Relaxed structures from a DFT study of the gas-phase ligand exchange In(CH3)3 + AlH3 → InH(CH3)2 + AlH2(CH3)

They can include metastable forms and fragments. Learned potentials proposed many of the starting structures.

A free molecule (2 C, 7 H and 1 In atoms, singlet), relaxed in ωB97X-D3(BJ):
10
pbc="F F F"
In -0.421 0.486 0.415
C 1.645 0.2 0.928
H 1.717 -0.362 1.874
H 2.145 1.168 1.086
H 2.192 -0.36 0.155
C -1.337 -0.539 -1.235
H -2.159 -1.178 -0.873
H -0.622 -1.169 -1.785
H -1.777 0.188 -1.937
H -1.385 1.565 1.373

The products' complex (1 Al, 3 C, 12 H and 1 In atoms, singlet), relaxed in ωB97X-D3(BJ):
17
pbc="F F F"
In -0.62 -0.358 0.82
C 1.918 0.928 -2.053
H 2.253 0.33 -2.917
H 2.558 0.659 -1.197
H 2.116 1.986 -2.295
C 1.135 -0.655 1.994
H 1.236 -1.712 2.282
H 1.094 -0.052 2.914
H 2.026 -0.361 1.421
C -2.715 -0.632 1.089
H -2.944 -1.685 1.312
H -3.082 -0.016 1.924
H -3.251 -0.34 0.174
Al 0.027 0.629 -1.67
H -0.19 -0.95 -0.994
H -0.379 1.329 -0.14
H -1.18 0.901 -2.663

An intermediate (1 Al, 3 C, 12 H and 1 In atoms, singlet), relaxed in ωB97X-D3(BJ):
17
pbc="F F F"
In -0.397 -0.097 0.684
C -2.123 -1.243 0.193
H -2.913 -0.601 -0.226
H -1.857 -2.009 -0.55
H -2.527 -1.746 1.085
C 0.059 1.611 1.87
H -0.127 1.411 2.935
H -0.559 2.471 1.57
H 1.119 1.875 1.742
C 0.489 0.54 -1.537
H -0.506 0.313 -1.953
H 0.514 1.589 -1.203
H 1.148 0.534 -2.429
Al 1.781 -0.904 -0.801
H 3.184 -0.231 -0.482
H 1.622 -2.234 -1.656
H 1.092 -1.28 0.757
